Relaxed structures from a DFT study of interstitial C in SiC (P63mc); 4H polytype

They can include metastable forms, forms that only their symmetry keeps from distorting, and reference structures, such as a clean host or a free molecule. Many lattices were held, and may come from another functional. Learned potentials proposed many of the starting structures, and made any amorphous part.

A supercell with the defect (81 C and 80 Si atoms, charge +1, net moment 1 μB), relaxed in HSE06:
161
Lattice="-6.1558 10.6622 0 7.6948 -2.6655 -10.0772 -12.3116 -5.3311 0" pbc="T T T"
Si -6.17 -0.007 -10.068
Si 3.08 0.001 -10.074
Si -4.619 2.665 -10.072
C -9.695 -0.266 -8.582
C -6.157 -5.33 -8.19
C -3.078 -5.324 -8.19
C -4.62 -2.661 -8.185
C -1.542 -2.673 -8.189
C 1.553 -2.656 -8.19
C 4.636 -2.672 -8.186
C -7.703 -2.641 -8.169
C -6.099 0.011 -8.171
C -3.059 0 -8.189
C -0.01 -0.037 -8.193
C 3.089 -0.001 -8.184
C 1.49 2.551 -8.2
C -10.746 2.657 -8.193
C -4.605 2.674 -8.183
C -1.545 2.657 -8.19
C -7.624 2.767 -8.19
C -3.093 5.336 -8.191
C -0.059 5.324 -8.205
C -6.135 5.368 -8.192
C -8.787 0.266 -7.801
Si -4.619 -6.207 -7.559
Si -6.152 -3.563 -7.551
Si -3.082 -3.554 -7.561
Si 0.013 -3.534 -7.561
Si -1.54 -0.907 -7.561
Si 1.546 -0.89 -7.56
Si 4.622 -0.895 -7.556
Si -0.039 1.713 -7.56
Si -3.078 1.774 -7.556
Si 1.324 4.263 -7.559
Si -1.584 4.433 -7.561
Si -7.662 4.513 -7.557
Si -4.62 4.452 -7.557
Si -3.071 7.11 -7.56
Si -4.571 -0.888 -7.549
Si -6.131 1.8 -7.541
Si 3.074 1.764 -7.541
Si -9.139 2.025 -7.467
Si 0.014 7.097 -7.549
Si -7.486 -0.951 -7.39
C -7.692 -6.223 -5.661
C -6.152 -3.563 -5.656
C -3.083 -3.557 -5.67
C -10.769 -0.902 -5.697
C -4.602 -0.889 -5.654
C -1.537 -0.891 -5.667
C 1.542 -0.886 -5.664
C -12.302 1.773 -5.658
C -3.077 1.776 -5.661
C -0.005 1.774 -5.67
C -10.772 4.441 -5.663
C -4.617 4.444 -5.663
C -1.538 4.44 -5.669
C -7.69 4.456 -5.663
C -6.153 7.114 -5.666
C -3.075 7.108 -5.664
C -9.228 -3.555 -5.65
C -7.634 -0.923 -5.554
C -9.224 1.82 -5.613
C -6.153 1.776 -5.647
Si -1.546 -2.669 -5.056
Si -9.216 -0.001 -5.062
Si 0 0.003 -5.053
Si -9.23 -5.336 -5.038
Si -6.153 -5.337 -5.034
Si -7.68 -2.697 -4.99
Si -4.613 -2.668 -5.036
Si -6.116 0.006 -4.99
Si -3.066 0.001 -5.034
Si -10.781 2.679 -5.013
Si -7.672 2.689 -5.01
Si -4.609 2.67 -5.033
Si -1.54 2.665 -5.038
Si 1.54 2.653 -5.036
Si -9.233 5.335 -5.039
Si -6.153 5.339 -5.046
Si -3.074 5.331 -5.048
Si 0.001 5.329 -5.041
Si -4.614 8 -5.048
Si -1.537 7.995 -5.04
C -10.775 -2.664 -3.151
C -12.31 -0.002 -3.153
C -9.237 -0.002 -3.165
C -0.003 0.017 -3.175
C -9.238 5.329 -3.15
C -6.164 5.324 -3.161
C -3.071 5.329 -3.163
C -7.715 7.99 -3.175
C -9.233 -5.331 -3.148
C -7.695 -2.679 -3.12
C -4.623 -2.668 -3.149
C -6.141 0.006 -3.12
C -3.075 0.002 -3.146
C -13.852 2.665 -3.147
C -10.779 2.668 -3.134
C -7.692 2.668 -3.135
C -4.612 2.668 -3.145
C -1.54 2.67 -3.148
C -12.313 5.327 -3.145
C -4.626 7.997 -3.149
Si -4.62 6.196 -2.565
Si -6.195 8.907 -2.589
Si -10.773 -4.441 -2.528
Si -7.692 -4.449 -2.506
Si -12.313 -1.776 -2.519
Si -9.235 -1.777 -2.519
Si -6.153 -1.778 -2.509
Si -3.087 -1.776 -2.527
Si -13.851 0.889 -2.523
Si -10.772 0.887 -2.52
Si -7.695 0.886 -2.518
Si -4.605 0.895 -2.504
Si -1.539 0.895 -2.523
Si -6.152 3.549 -2.518
Si -15.387 3.56 -2.532
Si -12.316 3.555 -2.508
Si -9.235 3.556 -2.514
Si -3.076 3.559 -2.517
Si -10.775 6.218 -2.518
Si -7.699 6.218 -2.531
C -4.633 6.181 -0.675
C -6.238 8.928 -0.72
C -10.774 -4.437 -0.63
C -12.314 -1.772 -0.623
C -9.237 -1.777 -0.625
C -6.158 -1.775 -0.621
C -13.856 0.892 -0.622
C -10.775 0.887 -0.623
C -7.699 0.88 -0.625
C -4.609 0.893 -0.613
C -1.54 0.899 -0.623
C -6.16 3.536 -0.628
C -15.419 3.554 -0.613
C -12.326 3.553 -0.612
C -9.238 3.551 -0.622
C -3.081 3.568 -0.615
C -13.849 6.217 -0.616
C -10.777 6.218 -0.622
C -7.7 6.216 -0.631
C -9.253 8.887 -0.632
Si -4.72 7.994 -0.286
Si -10.776 -2.66 -0.004
Si -7.696 -2.66 -0.004
Si -15.393 0.014 0
Si -12.314 0.002 0
Si -9.238 -0.004 -0.001
Si -6.153 0.002 -0.002
Si -3.075 0 -0.001
Si -0.002 0.012 -0.02
Si -10.778 2.663 -0.001
Si -7.703 2.651 -0.005
Si -1.543 2.673 -0.004
Si -15.394 5.348 -0.001
Si -9.243 5.325 -0.004
Si -6.177 5.3 -0.019
Si -10.784 7.995 -0.004
Si -7.728 7.995 -0.029
